Tetragonal Y2Mn3CoSn4 from first principles

Y2Mn3CoSn4 was built from Y2Mn3FeSi4 (P-4m2; itself a constructed crystal) by replacing Fe by Co, then replacing Si by Sn.

VASP relaxed the cell in r2SCAN, with PBE PAW potentials (Mn_pv, Co, Y_sv, Sn_d), a 500 eV cutoff, Gaussian smearing of 0.1 eV. A copy was also relaxed with PBEsol (VASP).

Computing times, on virtual CPUs of a shared Intel Xeon server
Method | k-points | One run
r2SCAN (VASP) | 8×8×3 | not given
PBEsol (VASP) | 8×8×3 | not given
PBEsol+DMFT (w2dynamics) | 8×8×4 | 11 min on 16 CPUs
One run is the wall time to compute the 10-atom cell from scratch, at fixed geometry with those k-points, plus any analysis of its bands, orbitals and charges, which differs between methods. DMFT's k-points and times are for primitive cells, which can have fewer atoms, and one run covers its bands and all the iterations of its loop.

A machine-learned potential finds that this structure, once disturbed, distorts and gains at least 6 meV per atom. r2SCAN tends to overstate a metal's moments. The formation energy's elemental references include antiferromagnetic fcc Mn. The density of states is a broadened average over interpolated bands, and can be 20% or more from the value at the Fermi level itself. Bulk Y2Mn3CoSn4 was computed with parallel spins. At its relaxed geometry under PBEsol, one antiparallel start ends about 30 meV per magnetic atom higher, and no other order was tried. That test may not hold for r2SCAN, which finds much larger moments.

The crystal is tetragonal (P-4m2). Its primitive cell in extended XYZ format, in Å:
10
Lattice="0 3.0081 -3.0081 0 3.0081 3.0081 11.9842 0 0" pbc="T T T"
Sn 7.509 1.504 1.504
Sn 4.475 1.504 -1.504
Sn 10.296 1.504 1.504
Sn 1.688 1.504 -1.504
Mn 0 0 0
Mn 0 3.008 0
Mn 5.992 3.008 0
Co 5.992 0 0
Y 3.065 1.504 1.504
Y 8.92 1.504 -1.504

Property | Method and value
Formation energy (eV/atom) | r2SCAN gives −0.320, PBEsol gives −0.191
Spin moment per atom (μB) | r2SCAN gives 1.31, PBEsol gives 0.74
Volume per atom (Å³) | r2SCAN gives 21.69, PBEsol gives 19.58
Density of states at E_F (states/eV per atom) | r2SCAN gives 0.50, PBEsol gives 0.69

It has no band gap in r2SCAN, and the states at the Fermi level are mainly Co d and Mn d. Dynamical mean-field theory (PBEsol+DMFT in w2dynamics; U = 7.3 eV and J = 0.88 eV on Co d; U = 6 eV and J = 0.76 eV on Mn d) describes the paramagnet at 600 K. Such results depend on U and J. The paramagnet is a bad metal, in which d electrons of Mn scatter too strongly to form quasiparticles, so it has no mass enhancement. It has unscreened d moments of up to 3.6 μB.

At 0 K, the machine-learned potential PET-OMat-S finds it unstable, with imaginary vibration at the zone centre (down to 37i cm⁻¹).